Relaxed point defects in Zr7O8N4 (P1)

Each is one defect in a periodic cell, named by the atoms that it adds and removes. Nearby atoms may have rearranged, and its site needn't be the most stable one. Unless it was free, the lattice is the bulk crystal's, which may come from another functional.

One interstitial Al atom (AlN16O32Zr28), relaxed in r2SCAN with the lattice free:
77
Lattice="7.2017 -6.16 0.0059 -10.488 -5.0203 -6.2214 28.1818 11.2803 6.3766" pbc="T T T"
O 0.557 -7.956 -4.554
Zr 2.596 -7.75 -4.274
O 1.754 -5.631 -4.098
O -4.504 -5.453 -4.147
Zr -0.347 -6.232 -3.61
Zr 5.941 -6.199 -3.54
N -1.061 -4.257 -3.276
N 3.941 -6.678 -3.164
N 5.198 -4.238 -3.159
N 2.935 -0.597 -3.201
Zr 3.16 -4.606 -2.725
Zr 9.31 -4.607 -2.734
O 1.672 -2.927 -2.502
O 7.826 -2.853 -2.486
Zr 11.94 -2.801 -1.904
Zr -0.309 -2.933 -1.76
N 5.189 -1.059 -1.686
N -0.986 -0.939 -1.653
Zr 5.919 -3.018 -1.631
N 11.469 -0.772 -1.554
Zr 2.909 -1.359 -1.248
Zr 9.114 -1.205 -1.222
Zr 15.468 -1.162 -1.162
O 10.07 -3.182 -1.014
N 8.989 -5.639 -0.926
O 3.844 -3.268 -0.899
N 14.217 0.607 -0.869
N 7.763 0.664 -0.921
O 8.965 2.987 -0.746
Al 14.282 -3.72 -0.498
O 12.481 -4.315 -0.327
O 17.564 1.844 -0.07
O 6.06 -4.42 -0.027
O 7.229 -1.988 0
O 13.64 -1.984 0.014
Zr 6.053 -0.184 -0.012
O 18.74 4.289 0.043
Zr 12.483 0.005 0.071
Zr 18.655 0.065 0.113
O 11.351 1.806 0.052
O 12.524 4.254 0.058
O 3.833 -0.442 0.506
O 9.92 -0.518 0.598
Zr 10.259 -4.648 0.681
O 22.383 -0.465 0.681
O 16.231 -0.411 0.653
Zr 15.512 1.548 0.759
Zr 21.681 1.498 0.842
Zr 9.369 1.444 0.853
O 7.372 2.061 1.312
O 13.58 1.671 1.541
O 19.734 1.71 1.546
O 26.018 1.702 1.619
Zr 12.223 3.227 1.824
O 16.296 3.222 1.799
Zr 18.394 3.259 1.839
Zr 24.666 3.217 1.908
O 10.17 3.144 1.992
O 18.435 -0.515 2.145
O 17.455 5.603 2.144
O 22.597 3.173 2.182
Zr 15.421 4.954 2.676
Zr 21.696 5.131 2.803
N 19.69 4.468 2.911
N 21.807 0.756 2.977
N 25.842 4.464 3.038
N 20.979 7.106 3.048
Zr 18.946 6.478 3.424
Zr 25.068 6.635 3.596
O 23.572 8.422 3.81
O 24.57 1.988 3.949
N 28.192 4.103 4.653
Zr 21.617 8.247 4.699
Zr 32.075 3.757 5.133
O 25.813 8.023 5.322
N 30.935 5.603 5.437
Zr 28.183 11.224 6.365
